Relaxed point defects in Mn12Ge5 (R32)

Each is one defect in a periodic cell, named by the atoms that it adds and removes. Nearby atoms may have rearranged, and its site needn't be the most stable one. Unless it was free, the lattice is the bulk crystal's, which may come from another functional.

One Mn vacancy (Ge20Mn47, net moment 59.7 μB), relaxed in r2SCAN:
67
Lattice="0 8.266 5.643 7.1586 -4.133 5.643 7.1586 4.133 -5.643" pbc="T T T"
Ge 7.159 4.133 -3.059
Mn 7.998 2.314 -1.413
Mn 5.163 4.315 -1.413
Mn 8.314 5.77 -1.413
Mn 3.629 2.071 -0.75
Mn 10.709 2.107 -0.75
Mn 7.138 8.221 -0.75
Mn 0 0 0.001
Mn 7.137 0.057 0.011
Mn 3.64 6.19 0.011
Mn 10.699 6.152 0.011
Ge 6.008 2.363 0.055
Ge 9.267 4.022 0.055
Ge 6.201 6.014 0.055
Mn 4.766 0.504 1.364
Mn 11.895 0.467 1.378
Mn 8.773 1.845 1.395
Mn 1.615 1.864 1.378
Mn 4.37 3.879 1.395
Mn 11.497 3.875 1.364
Mn 8.333 6.675 1.395
Mn 5.212 8.02 1.364
Mn 7.965 10.068 1.378
Ge 7.162 -0.003 2.596
Ge 3.576 6.198 2.596
Ge 10.738 6.203 2.596
Mn 9.89 -0.571 2.816
Mn 2.714 -0.529 2.812
Mn 6.295 2.645 2.762
Mn 13.418 2.615 2.812
Mn 1.72 4.119 2.816
Mn 8.879 4.129 2.762
Mn 6.301 5.625 2.762
Mn 9.866 8.85 2.816
Mn 5.344 10.313 2.812
Ge 3.566 2.055 3.127
Ge 10.755 2.061 3.127
Ge 7.155 8.283 3.127
Mn 8.327 1.667 4.241
Mn 4.438 4.354 4.241
Mn 8.71 6.378 4.241
Mn 8.022 -1.83 4.26
Mn 5.142 0.179 4.251
Mn 11.591 4.364 4.251
Mn 1.562 6.367 4.26
Mn 4.742 7.856 4.251
Mn 11.891 7.862 4.26
Mn 7.159 4.133 4.809
Ge 5.915 -1.934 5.599
Ge 9.445 -0.093 5.611
Ge 6.084 2.065 5.576
Ge 9.487 4.236 5.576
Ge 2.356 4.266 5.611
Ge 5.905 6.098 5.576
Ge 13.034 6.089 5.599
Ge 2.527 8.244 5.599
Ge 9.675 8.226 5.611
Mn 7.136 0.012 6.503
Mn 3.601 6.213 6.503
Mn 10.739 6.174 6.503
Mn 8.327 2.515 7.021
Mn 5.173 3.93 7.021
Mn 7.976 5.954 7.021
Mn 6.292 1.505 8.459
Mn 9.867 4.696 8.459
Mn 5.316 6.197 8.459
Ge 7.159 4.133 8.752
